Relaxed point defects in Ag2SiP2 (I-42d)

Each is one defect in a periodic cell, named by the atoms that it adds and removes. Nearby atoms may have rearranged, and its site needn't be the most stable one. Unless it was free, the lattice is the bulk crystal's, which may come from another functional.

One Si vacancy (Ag24P24Si11), relaxed in r2SCAN:
59
Lattice="3.1295 -9.3884 4.8003 -9.3884 -3.1295 4.8003 -25.0357 -6.2589 0" pbc="T T T"
P -13.938 -4.712 1.049
P -24.316 -7.897 1.226
Ag -2.834 -1.606 1.247
Ag -21.855 -7.764 1.283
Ag -16.437 -4.649 1.393
Ag -3.673 -5.282 2.238
Si -19.006 -9.286 2.413
Ag -9.874 -6.822 2.415
Si -6.62 -3.015 2.414
Si -25.44 -9.379 2.476
Ag -20.92 -12.122 3.335
P -11.171 -4.656 3.268
P -20.733 -8.34 3.515
Ag -23.884 -6.69 3.502
Ag -20.757 -5.83 3.461
Ag -14.585 -5.595 3.487
P -14.313 -8.089 3.559
Ag -17.508 -6.519 3.59
P -23.892 -10.521 3.712
P -11.317 -10.44 3.696
P -17.416 -10.299 3.663
P -26.976 -8.159 3.664
P -8.183 -8.014 3.832
P -5.164 -4.061 3.804
Ag -5.396 -6.604 3.986
Ag -14.232 -12.023 4.135
Ag -26.419 -12.183 4.181
Ag -12.178 -6.867 4.343
P -9.871 -3.459 4.611
Si -22.185 -9.508 4.812
Si -3.34 -9.274 4.772
Si -15.88 -9.147 4.841
Si -9.687 -9.372 4.862
Si -28.612 -9.159 4.892
Ag -18.61 -11.897 5.144
Ag -19.523 -7.546 5.596
P -21.065 -11.181 5.82
P -8.566 -11.108 5.859
P -2.282 -10.911 5.92
P -17.084 -7.626 5.919
Ag -12.334 -11.034 6.018
Ag -6.064 -10.893 5.986
Ag -23.489 -14.415 6.143
Ag -19.743 -14.314 6.13
P -27.422 -10.734 6.057
P -4.439 -7.769 6.056
Ag -7.04 -7.594 6.085
P -17.177 -13.847 6.18
Ag -24.909 -10.709 6.177
P -14.853 -10.644 6.212
P -10.862 -7.915 6.19
Si -9.655 -12.64 7.139
Si -22.323 -12.572 7.227
Si -16.056 -12.249 7.348
Ag -26.212 -15.456 7.409
Ag -8.077 -9.733 7.886
P -11.163 -11.38 8.259
P -14.435 -13.396 8.46
P -5.135 -11.504 8.532
